Relaxed surfaces of InRh (Pm-3m)

Miller indices refer to the conventional cell with roughly a = 3.2 Å. A slab's termination, or an adsorbate's site, needn't be the most stable one. Unless it was free, the lattice is the bulk crystal's, which may come from another functional.

A (110) slab (4 In and 4 Rh atoms), relaxed in RPBE:
8
Lattice="3.2633 0 0 0 4.615 0 0 0 21.2625" pbc="T T F"
In 0 0 6.995
Rh 1.632 2.308 7.322
Rh 1.632 0 9.494
In 0 2.308 9.497
In 0 0 11.765
Rh 1.632 2.308 11.769
Rh 1.632 0 13.94
In 0 2.308 14.268

A (110) slab with H added as an adsorbate (1 H, 8 In and 8 Rh atoms), relaxed in RPBE with the first 8 atoms held:
17
Lattice="3.2633 4.615 0 -3.2633 4.615 0 0 0 21.2625" pbc="T T F"
In 0 0 5.745
In 0 4.615 5.745
Rh -1.632 2.308 6.072
Rh 1.632 2.308 6.072
In 0 2.308 8.247
Rh -1.632 4.615 8.244
Rh 1.632 4.615 8.244
In 0 6.923 8.247
In 0 0.007 10.539
Rh -1.633 2.313 10.522
Rh 1.633 2.313 10.522
In 0 4.62 10.49
Rh -1.501 4.619 12.756
Rh 1.501 4.619 12.756
In 0 2.196 13.001
In 0 7.046 13.005
H 0 4.636 13.76

A (110) slab with H added as an adsorbate (1 H, 8 In and 8 Rh atoms), relaxed in RPBE with the first 8 atoms held:
17
Lattice="3.2633 4.615 0 -3.2633 4.615 0 0 0 21.2625" pbc="T T F"
In 0 0 5.745
In 0 4.615 5.745
Rh -1.632 2.308 6.072
Rh 1.632 2.308 6.072
In 0 2.308 8.247
Rh -1.632 4.615 8.244
Rh 1.632 4.615 8.244
In 0 6.923 8.247
Rh -1.632 2.327 10.512
In 0.01 4.612 10.518
In 3.253 4.612 10.518
Rh -1.632 6.893 10.514
Rh 1.632 4.621 12.68
Rh -1.632 4.631 12.797
In -0.004 2.316 13.008
In 0.004 6.931 13.008
H -1.632 4.498 14.385
